Relaxed structures from a DFT study of Ge on Co's site at the basal ⟨a⟩ edge dislocation in Co (P63/mmc)

They can include metastable forms and reference structures, such as a clean host or a free molecule. Learned potentials proposed many of the starting structures, and made any amorphous part.

The defect in the dipole's cell (Co743Ge, net moment 1232 μB), relaxed in RPBE with the first 502 atoms held:
744
Lattice="39.1538 0 0 0.0682 24.4975 2.1788 0 0 8.7151" pbc="T T T"
Co 9.427 5.296 0.511
Co 12.111 5.293 0.528
Co 6.728 5.303 0.561
Co 14.832 5.261 0.603
Co 19.924 0.987 0.742
Co 17.309 1.12 0.718
Co 14.694 1.227 0.691
Co 6.795 1.272 0.68
Co 9.428 1.291 0.673
Co 12.07 1.279 0.676
Co 25.227 4.828 0.71
Co 22.678 4.904 0.705
Co 20.113 5.01 0.694
Co 17.511 5.135 0.667
Co 25.126 0.775 0.777
Co 22.529 0.862 0.76
Co 5.88 9.446 0.857
Co 10.704 9.447 0.927
Co 8.297 9.457 0.914
Co 13.114 9.45 0.887
Co 8.098 3.301 1.234
Co 10.758 3.294 1.22
Co 16.056 3.208 1.316
Co 13.414 3.287 1.257
Co 24.245 15.09 1.342
Co 23.881 2.838 1.432
Co 21.295 2.939 1.408
Co 18.688 3.068 1.37
Co 24.046 6.899 1.417
Co 21.556 6.989 1.432
Co 24.162 10.996 1.392
Co 21.711 11.099 1.433
Co 21.816 15.221 1.413
Co 19.091 7.109 1.463
Co 16.668 7.256 1.538
Co 19.27 11.233 1.478
Co 16.831 11.371 1.524
Co 19.377 15.364 1.459
Co 2.073 15.455 1.482
Co 4.541 15.55 1.504
Co 16.923 15.485 1.489
Co 7.018 15.61 1.521
Co 9.498 15.634 1.53
Co 11.977 15.621 1.527
Co 14.454 15.571 1.511
Co 7.053 11.51 1.598
Co 9.497 11.519 1.625
Co 11.937 11.513 1.614
Co 14.385 11.471 1.573
Co 7.105 7.394 1.748
Co 14.284 7.38 1.679
Co 9.499 7.357 1.81
Co 11.901 7.366 1.789
Co 29.078 17.145 2.542
Co 26.68 17.123 2.584
Co 31.478 17.118 2.581
Co 8.084 5.301 2.708
Co 10.768 5.293 2.689
Co 13.466 5.29 2.739
Co 26.629 12.991 2.748
Co 24.3 17.139 2.715
Co 33.857 17.119 2.71
Co 16.184 5.202 2.819
Co 24.104 8.946 2.848
Co 24.179 13.047 2.793
Co 21.736 13.16 2.842
Co 21.909 17.282 2.842
Co 36.248 17.255 2.838
Co 23.828 0.813 2.948
Co 21.228 0.921 2.93
Co 18.617 1.054 2.909
Co 5.487 1.244 2.867
Co 16.001 1.18 2.883
Co 8.109 1.286 2.854
Co 10.75 1.288 2.852
Co 13.384 1.26 2.861
Co 23.953 4.862 2.887
Co 21.398 4.954 2.88
Co 18.818 5.07 2.862
Co 21.639 9.041 2.872
Co 19.189 9.169 2.905
Co 19.297 13.301 2.887
Co 16.854 13.429 2.932
Co 19.474 17.422 2.902
Co 38.682 17.392 2.898
Co 2 17.507 2.923
Co 17 17.535 2.927
Co 4.494 17.596 2.936
Co 14.507 17.618 2.94
Co 6.996 17.656 2.944
Co 9.501 17.681 2.947
Co 12.005 17.668 2.946
Co 1.774 21.559 2.94
Co 17.234 21.588 2.938
Co 4.356 21.657 2.92
Co 6.929 21.723 2.91
Co 12.077 21.736 2.91
Co 14.652 21.68 2.919
Co 9.502 21.751 2.907
Co 26.424 0.747 2.964
Co 16.754 9.315 2.956
Co 14.325 9.43 3.032
Co 4.591 13.5 2.958
Co 14.402 13.522 2.971
Co 7.047 13.562 2.987
Co 9.499 13.581 2.998
Co 11.949 13.57 2.994
Co 22.46 21.324 3.022
Co 35.703 21.3 3.024
Co 38.328 21.434 2.974
Co 19.834 21.465 2.972
Co 9.501 9.449 3.107
Co 7.091 9.462 3.068
Co 11.908 9.45 3.091
Co 25.101 21.222 3.082
Co 27.752 21.205 3.129
Co 30.413 21.201 3.13
Co 33.064 21.208 3.083
Co 6.774 3.299 3.437
Co 9.428 3.297 3.399
Co 12.088 3.293 3.412
Co 27.871 15.05 3.433
Co 17.375 3.14 3.523
Co 14.736 3.26 3.465
Co 25.459 15.054 3.483
Co 25.169 2.801 3.617
Co 22.59 2.884 3.6
Co 19.995 3.001 3.57
Co 22.799 6.94 3.602
Co 20.319 7.046 3.622
Co 22.936 11.042 3.591
Co 25.389 10.961 3.555
Co 20.49 11.164 3.634
Co 23.031 15.149 3.56
Co 20.598 15.294 3.617
Co 3.142 19.59 3.646
Co 15.861 19.616 3.647
Co 5.689 19.667 3.643
Co 8.231 19.712 3.642
Co 10.772 19.718 3.642
Co 13.314 19.685 3.644
Co 21.213 23.411 3.63
Co 18.601 23.545 3.607
Co 3.012 23.633 3.595
Co 5.606 23.722 3.579
Co 13.402 23.739 3.573
Co 15.998 23.662 3.589
Co 8.2 23.768 3.565
Co 10.802 23.773 3.561
Co 17.873 7.18 3.671
Co 18.051 11.304 3.68
Co 15.61 11.429 3.727
Co 18.152 15.428 3.654
Co 3.305 15.506 3.672
Co 15.69 15.533 3.68
Co 5.779 15.585 3.692
Co 8.258 15.627 3.706
Co 10.738 15.632 3.709
Co 13.216 15.601 3.699
Co 34.491 19.244 3.732
Co 23.664 19.266 3.73
Co 21.01 19.397 3.677
Co 37.147 19.369 3.677
Co 0.583 19.487 3.654
Co 18.421 19.517 3.656
Co 26.449 23.228 3.676
Co 29.087 23.209 3.681
Co 23.829 23.294 3.657
Co 15.473 7.331 3.782
Co 5.828 11.487 3.755
Co 8.277 11.519 3.794
Co 10.717 11.517 3.803
Co 13.16 11.499 3.775
Co 26.388 19.205 3.81
Co 29.078 19.205 3.846
Co 31.767 19.197 3.812
Co 13.095 7.382 3.925
Co 8.299 7.373 3.97
Co 10.701 7.354 3.988
Co 27.876 17.14 4.731
Co 30.28 17.137 4.73
Co 25.489 17.111 4.819
Co 32.668 17.101 4.815
Co 6.728 5.302 4.919
Co 9.427 5.296 4.868
Co 12.111 5.294 4.886
Co 25.404 13.011 4.948
Co 14.694 1.227 5.049
Co 6.795 1.272 5.037
Co 9.428 1.291 5.031
Co 12.07 1.279 5.034
Co 17.511 5.135 5.024
Co 14.831 5.261 4.96
Co 25.342 8.911 5.017
Co 22.87 8.989 5.038
Co 22.956 13.097 4.997
Co 20.517 13.23 5.044
Co 23.109 17.205 4.966
Co 35.048 17.182 4.961
Co 25.126 0.775 5.135
Co 22.529 0.862 5.118
Co 19.924 0.987 5.099
Co 17.309 1.12 5.075
Co 25.227 4.828 5.067
Co 22.678 4.904 5.063
Co 20.113 5.01 5.052
Co 20.412 9.102 5.065
Co 17.97 9.241 5.106
Co 18.077 13.368 5.088
Co 15.628 13.481 5.131
Co 37.459 17.326 5.054
Co 20.697 17.355 5.057
Co 0.76 17.452 5.092
Co 18.241 17.482 5.096
Co 3.245 17.555 5.109
Co 5.744 17.63 5.119
Co 13.257 17.647 5.123
Co 15.755 17.58 5.113
Co 8.248 17.673 5.125
Co 10.753 17.679 5.126
Co 0.477 21.499 5.134
Co 18.531 21.53 5.132
Co 3.067 21.612 5.108
Co 15.941 21.639 5.106
Co 5.642 21.695 5.093
Co 8.215 21.742 5.087
Co 10.789 21.749 5.087
Co 13.364 21.713 5.092
Co 5.88 9.446 5.214
Co 15.539 9.382 5.171
Co 13.114 9.45 5.245
Co 5.819 13.536 5.153
Co 8.274 13.576 5.174
Co 10.724 13.579 5.176
Co 13.175 13.552 5.164
Co 34.384 21.243 5.232
Co 23.78 21.263 5.231
Co 21.144 21.395 5.174
Co 37.018 21.367 5.176
Co 10.704 9.447 5.285
Co 8.297 9.457 5.272
Co 26.425 21.207 5.288
Co 29.083 21.204 5.315
Co 31.741 21.198 5.289
Co 8.099 3.301 5.591
Co 10.759 3.294 5.577
Co 13.414 3.287 5.615
Co 26.667 15.046 5.632
Co 29.075 15.052 5.604
Co 18.688 3.068 5.727
Co 16.056 3.208 5.674
Co 24.162 10.996 5.749
Co 24.245 15.089 5.7
Co 6.902 23.75 5.75
Co 9.5 23.775 5.739
Co 12.103 23.761 5.744
Co 23.881 2.838 5.789
Co 21.295 2.939 5.766
Co 24.046 6.899 5.774
Co 21.556 6.989 5.789
Co 19.091 7.109 5.82
Co 21.711 11.099 5.791
Co 19.27 11.233 5.835
Co 21.816 15.221 5.771
Co 19.377 15.364 5.816
Co 2.073 15.455 5.839
Co 16.923 15.485 5.847
Co 38.447 19.429 5.842
Co 1.865 19.542 5.828
Co 19.71 19.459 5.843
Co 4.416 19.633 5.823
Co 17.138 19.57 5.829
Co 6.96 19.694 5.821
Co 9.501 19.72 5.82
Co 12.043 19.706 5.822
Co 14.587 19.655 5.824
Co 22.522 23.348 5.822
Co 25.137 23.254 5.847
Co 19.906 23.478 5.797
Co 17.298 23.608 5.777
Co 4.309 23.683 5.766
Co 14.7 23.706 5.76
Co 16.668 7.256 5.895
Co 16.831 11.371 5.882
Co 14.385 11.471 5.93
Co 4.541 15.55 5.861
Co 7.018 15.61 5.879
Co 9.498 15.634 5.888
Co 11.977 15.621 5.884
Co 14.454 15.571 5.869
Co 22.325 19.331 5.877
Co 35.831 19.305 5.878
Co 27.766 23.214 5.859
Co 14.284 7.38 6.036
Co 7.053 11.51 5.956
Co 9.497 11.519 5.982
Co 11.937 11.513 5.972
Co 25.026 19.218 5.951
Co 27.737 19.205 6.015
Co 30.42 19.202 6.016
Co 33.129 19.204 5.953
Co 7.105 7.393 6.106
Co 11.901 7.366 6.147
Co 9.498 7.357 6.167
Co 26.68 17.123 6.941
Co 29.078 17.146 6.9
Co 31.477 17.117 6.939
Co 10.768 5.293 7.047
Co 8.084 5.301 7.065
Co 13.467 5.29 7.097
Co 26.629 12.991 7.106
Co 24.3 17.137 7.073
Co 33.857 17.12 7.067
Co 5.487 1.244 7.225
Co 16.001 1.18 7.24
Co 8.109 1.286 7.211
Co 10.75 1.288 7.21
Co 13.385 1.26 7.218
Co 23.953 4.862 7.244
Co 21.398 4.954 7.237
Co 18.818 5.07 7.22
Co 16.184 5.202 7.176
Co 24.104 8.946 7.205
Co 21.639 9.041 7.229
Co 24.179 13.047 7.151
Co 21.736 13.16 7.199
Co 19.297 13.3 7.245
Co 21.909 17.282 7.2
Co 36.248 17.255 7.195
Co 26.424 0.747 7.322
Co 23.828 0.813 7.305
Co 21.228 0.921 7.288
Co 18.617 1.054 7.266
Co 19.189 9.169 7.262
Co 16.754 9.314 7.314
Co 16.854 13.429 7.289
Co 4.591 13.5 7.315
Co 14.402 13.522 7.328
Co 7.047 13.562 7.345
Co 19.474 17.422 7.259
Co 38.682 17.392 7.256
Co 2 17.507 7.28
Co 17.001 17.535 7.285
Co 4.494 17.596 7.293
Co 14.507 17.618 7.297
Co 6.996 17.656 7.302
Co 9.501 17.681 7.305
Co 12.005 17.668 7.304
Co 38.328 21.434 7.332
Co 19.834 21.465 7.33
Co 1.774 21.558 7.298
Co 17.234 21.588 7.296
Co 4.356 21.658 7.278
Co 6.929 21.723 7.268
Co 12.077 21.736 7.267
Co 14.652 21.68 7.276
Co 9.502 21.751 7.265
Co 14.325 9.43 7.389
Co 7.091 9.461 7.426
Co 11.908 9.45 7.449
Co 9.499 13.581 7.356
Co 11.949 13.57 7.351
Co 25.101 21.222 7.439
Co 33.064 21.208 7.441
Co 22.461 21.324 7.38
Co 35.703 21.3 7.382
Co 9.501 9.449 7.464
Co 27.753 21.205 7.486
Co 30.413 21.201 7.487
Co 6.773 3.299 7.794
Co 9.428 3.296 7.756
Co 12.088 3.293 7.769
Co 14.736 3.26 7.823
Co 25.459 15.055 7.841
Co 27.871 15.051 7.79
Co 19.995 3.001 7.927
Co 17.375 3.14 7.881
Co 22.936 11.042 7.948
Co 25.389 10.961 7.912
Co 23.031 15.149 7.917
Co 5.605 23.722 7.937
Co 13.402 23.739 7.93
Co 15.998 23.662 7.947
Co 8.2 23.768 7.922
Co 10.802 23.773 7.919
Co 25.169 2.801 7.975
Co 22.59 2.884 7.958
Co 22.799 6.94 7.959
Co 20.319 7.046 7.98
Co 17.873 7.18 8.028
Co 20.49 11.164 7.992
Co 18.051 11.304 8.037
Co 20.598 15.294 7.975
Co 18.152 15.428 8.011
Co 3.305 15.506 8.03
Co 15.69 15.532 8.037
Co 5.779 15.585 8.049
Co 21.01 19.397 8.035
Co 37.147 19.368 8.035
Co 0.583 19.487 8.012
Co 18.421 19.517 8.013
Co 3.142 19.59 8.003
Co 15.861 19.616 8.005
Co 5.689 19.667 8
Co 8.231 19.712 7.999
Co 10.772 19.718 8
Co 13.314 19.685 8.001
Co 26.449 23.228 8.033
Co 29.087 23.209 8.039
Co 23.829 23.294 8.014
Co 21.214 23.411 7.987
Co 18.601 23.545 7.965
Co 3.012 23.633 7.953
Co 15.473 7.33 8.139
Co 15.61 11.429 8.085
Co 5.828 11.487 8.112
Co 13.16 11.5 8.132
Co 8.258 15.627 8.063
Co 10.738 15.632 8.067
Co 13.216 15.601 8.056
Co 34.491 19.245 8.09
Co 23.664 19.265 8.088
Co 8.276 11.519 8.152
Co 10.717 11.517 8.16
Co 26.389 19.205 8.168
Co 29.079 19.205 8.204
Co 31.768 19.196 8.169
Co 8.298 7.372 8.327
Co 10.701 7.354 8.346
Co 13.095 7.382 8.282
Co 27.876 17.14 9.089
Co 30.281 17.137 9.088
Co 25.489 17.112 9.176
Co 32.668 17.101 9.172
Co 25.404 13.012 9.306
Co 23.109 17.205 9.323
Co 35.048 17.182 9.318
Co 25.342 8.911 9.374
Co 22.87 8.989 9.395
Co 20.412 9.102 9.423
Co 22.956 13.097 9.354
Co 20.517 13.23 9.401
Co 18.077 13.368 9.446
Co 37.459 17.326 9.411
Co 20.697 17.355 9.415
Co 0.76 17.452 9.449
Co 5.642 21.695 9.45
Co 8.215 21.742 9.444
Co 10.789 21.749 9.444
Co 13.364 21.713 9.449
Co 17.97 9.241 9.464
Co 15.539 9.382 9.529
Co 5.819 13.536 9.511
Co 15.628 13.481 9.489
Co 8.274 13.576 9.531
Co 10.724 13.579 9.534
Co 13.175 13.551 9.521
Co 18.241 17.482 9.453
Co 3.245 17.555 9.466
Co 5.744 17.63 9.477
Co 13.257 17.647 9.48
Co 15.755 17.58 9.471
Co 8.248 17.673 9.482
Co 10.753 17.679 9.484
Co 21.144 21.395 9.532
Co 37.018 21.367 9.533
Co 0.477 21.499 9.492
Co 18.531 21.53 9.49
Co 3.066 21.612 9.465
Co 15.941 21.639 9.463
Co 26.425 21.207 9.645
Co 31.741 21.198 9.647
Co 34.384 21.243 9.589
Co 23.78 21.263 9.588
Co 29.083 21.204 9.672
Co 26.667 15.047 9.99
Co 29.075 15.052 9.961
Co 17.298 23.608 10.134
Co 4.309 23.683 10.124
Co 6.902 23.75 10.108
Co 14.7 23.706 10.117
Co 9.5 23.776 10.097
Co 12.103 23.761 10.102
Co 22.325 19.33 10.234
Co 35.831 19.305 10.236
Co 38.447 19.429 10.2
Co 1.865 19.542 10.185
Co 19.71 19.459 10.2
Co 4.416 19.632 10.18
Co 17.138 19.57 10.187
Co 6.96 19.694 10.178
Co 9.501 19.72 10.178
Co 12.043 19.706 10.179
Co 14.587 19.655 10.181
Co 27.766 23.214 10.216
Co 22.522 23.348 10.18
Co 25.137 23.254 10.204
Co 19.906 23.478 10.154
Co 25.026 19.219 10.308
Co 33.129 19.204 10.31
Co 27.738 19.205 10.373
Co 30.42 19.201 10.373
Co 4.013 5.226 0.641
Co 38.116 0.952 0.746
Co 1.57 1.084 0.725
Co 4.182 1.201 0.7
Co 27.768 4.785 0.712
Co 30.307 4.781 0.713
Co 32.844 4.813 0.717
Co 35.399 4.846 0.725
Co 37.961 4.98 0.708
Co 1.382 5.099 0.685
Co 27.724 0.73 0.791
Co 30.326 0.725 0.792
Co 32.923 0.758 0.78
Co 35.516 0.836 0.765
Co 2.817 3.166 1.345
Co 5.453 3.277 1.287
Co 29.03 2.748 1.447
Co 26.456 2.773 1.443
Co 31.605 2.763 1.445
Co 34.179 2.821 1.44
Co 36.756 2.912 1.424
Co 0.198 3.03 1.391
Co 26.545 6.84 1.41
Co 29.048 6.818 1.406
Co 31.548 6.834 1.411
Co 34.044 6.885 1.44
Co 39.041 7.077 1.448
Co 26.615 10.937 1.365
Co 29.064 10.919 1.356
Co 31.515 10.932 1.363
Co 33.971 10.982 1.391
Co 36.426 11.075 1.428
Co 36.336 15.196 1.408
Co 36.569 6.968 1.453
Co 2.328 7.209 1.495
Co 38.872 11.201 1.464
Co 2.16 11.333 1.507
Co 38.775 15.333 1.452
Co 4.727 7.351 1.607
Co 4.603 11.449 1.552
Co 29.07 12.981 2.728
Co 31.511 12.984 2.746
Co 2.688 5.163 2.847
Co 5.366 5.279 2.782
Co 26.579 8.887 2.83
Co 29.057 8.865 2.823
Co 31.537 8.88 2.83
Co 33.962 13.033 2.791
Co 36.408 13.137 2.837
Co 36.815 0.893 2.936
Co 0.265 1.019 2.915
Co 2.876 1.147 2.892
Co 26.497 4.802 2.89
Co 29.038 4.779 2.891
Co 31.579 4.795 2.892
Co 34.122 4.846 2.895
Co 36.675 4.93 2.892
Co 0.086 5.041 2.876
Co 34.015 8.935 2.85
Co 36.49 9.022 2.871
Co 38.947 9.136 2.894
Co 2.236 9.27 2.933
Co 38.849 13.269 2.879
Co 2.139 13.396 2.918
Co 29.025 0.723 2.973
Co 31.625 0.738 2.966
Co 34.219 0.793 2.952
Co 4.666 9.403 2.997
Co 30.277 15.047 3.431
Co 1.505 3.099 3.548
Co 4.134 3.23 3.496
Co 27.84 10.924 3.537
Co 30.289 10.921 3.535
Co 32.69 15.043 3.48
Co 27.743 2.755 3.625
Co 30.317 2.751 3.625
Co 32.89 2.787 3.621
Co 35.466 2.86 3.612
Co 38.053 2.968 3.586
Co 27.797 6.824 3.587
Co 30.301 6.821 3.586
Co 25.295 6.865 3.591
Co 32.811 6.856 3.591
Co 35.308 6.923 3.604
Co 37.795 7.02 3.615
Co 1.109 7.141 3.645
Co 32.742 10.952 3.553
Co 35.2 11.026 3.587
Co 37.651 11.136 3.624
Co 35.12 15.127 3.554
Co 37.553 15.265 3.611
Co 0.845 15.396 3.647
Co 36.956 23.382 3.635
Co 0.411 23.511 3.614
Co 3.532 7.281 3.721
Co 0.94 11.266 3.663
Co 3.381 11.396 3.708
Co 31.725 23.218 3.677
Co 34.342 23.274 3.66
Co 5.917 7.396 3.861
Co 27.85 12.983 4.912
Co 30.289 12.98 4.911
Co 32.735 13.001 4.945
Co 1.383 5.101 5.042
Co 4.013 5.226 4.999
Co 27.818 8.871 5.004
Co 30.295 8.869 5.003
Co 32.772 8.903 5.013
Co 35.254 8.977 5.029
Co 35.186 13.08 4.993
Co 37.629 13.201 5.037
Co 27.723 0.73 5.149
Co 30.325 0.726 5.149
Co 32.921 0.76 5.137
Co 35.516 0.837 5.123
Co 38.118 0.954 5.104
Co 1.571 1.085 5.082
Co 4.182 1.201 5.058
Co 27.768 4.786 5.07
Co 30.307 4.781 5.069
Co 32.845 4.817 5.066
Co 35.397 4.881 5.064
Co 37.96 4.984 5.057
Co 37.723 9.075 5.055
Co 1.017 9.202 5.09
Co 3.452 9.34 5.14
Co 0.916 13.333 5.077
Co 3.364 13.453 5.117
Co 5.453 3.277 5.645
Co 31.482 15.039 5.63
Co 0.201 3.032 5.748
Co 2.817 3.167 5.703
Co 34.043 6.886 5.749
Co 26.614 10.937 5.722
Co 29.064 10.919 5.714
Co 31.513 10.931 5.72
Co 33.969 10.981 5.746
Co 33.904 15.073 5.694
Co 29.03 2.748 5.805
Co 26.456 2.773 5.801
Co 31.602 2.764 5.803
Co 34.173 2.821 5.794
Co 36.761 2.912 5.776
Co 26.544 6.84 5.767
Co 29.047 6.818 5.766
Co 31.544 6.834 5.764
Co 36.57 6.969 5.76
Co 39.044 7.077 5.804
Co 36.429 11.075 5.783
Co 38.875 11.201 5.822
Co 36.335 15.195 5.765
Co 38.774 15.332 5.81
Co 33.036 23.239 5.849
Co 35.649 23.323 5.826
Co 38.261 23.445 5.802
Co 1.713 23.574 5.783
Co 2.329 7.209 5.855
Co 2.161 11.333 5.864
Co 4.603 11.449 5.91
Co 30.408 23.209 5.859
Co 4.728 7.352 5.964
Co 5.366 5.28 7.139
Co 29.069 12.981 7.086
Co 31.511 12.984 7.103
Co 33.961 13.036 7.147
Co 2.876 1.147 7.249
Co 26.497 4.802 7.247
Co 29.038 4.779 7.25
Co 31.574 4.793 7.247
Co 34.111 4.808 7.243
Co 36.69 4.894 7.238
Co 0.092 5.039 7.231
Co 2.686 5.163 7.205
Co 26.579 8.887 7.188
Co 29.057 8.864 7.182
Co 31.532 8.882 7.186
Co 34.007 8.973 7.196
Co 36.497 9.061 7.218
Co 36.409 13.139 7.194
Co 38.849 13.268 7.236
Co 29.024 0.723 7.33
Co 31.624 0.737 7.323
Co 34.217 0.79 7.308
Co 36.817 0.889 7.291
Co 0.266 1.018 7.272
Co 38.951 9.137 7.251
Co 2.236 9.269 7.291
Co 2.139 13.396 7.276
Co 4.666 9.403 7.354
Co 30.277 15.048 7.789
Co 32.69 15.043 7.838
Co 38.054 2.97 7.942
Co 1.505 3.097 7.907
Co 4.134 3.231 7.853
Co 27.795 6.824 7.944
Co 30.306 6.821 7.944
Co 25.295 6.865 7.949
Co 32.779 6.856 7.949
Co 27.84 10.924 7.895
Co 30.288 10.921 7.894
Co 32.74 10.951 7.909
Co 35.197 11.042 7.944
Co 35.119 15.129 7.912
Co 27.743 2.755 7.982
Co 30.317 2.751 7.983
Co 32.89 2.789 7.977
Co 35.467 2.848 7.965
Ge 35.308 6.92 7.958
Co 37.825 7.02 7.973
Co 1.106 7.141 8.003
Co 37.652 11.135 7.98
Co 0.941 11.266 8.021
Co 37.553 15.265 7.969
Co 0.845 15.396 8.005
Co 31.725 23.218 8.035
Co 34.343 23.274 8.017
Co 36.956 23.382 7.992
Co 0.412 23.511 7.971
Co 3.534 7.281 8.079
Co 3.381 11.396 8.066
Co 5.916 7.397 8.218
Co 27.85 12.983 9.27
Co 30.29 12.98 9.269
Co 32.737 13.003 9.303
Co 27.818 8.871 9.362
Co 30.295 8.869 9.361
Co 32.771 8.905 9.377
Co 35.254 9.014 9.404
Co 37.726 9.079 9.419
Co 1.017 9.202 9.448
Co 35.187 13.082 9.353
Co 37.628 13.204 9.395
Co 0.916 13.334 9.435
Co 3.452 9.34 9.498
Co 3.364 13.453 9.475
Co 31.482 15.04 9.988
Co 33.904 15.073 10.053
Co 1.713 23.574 10.14
Co 30.408 23.209 10.217
Co 33.035 23.239 10.207
Co 35.649 23.321 10.184
Co 38.262 23.445 10.16
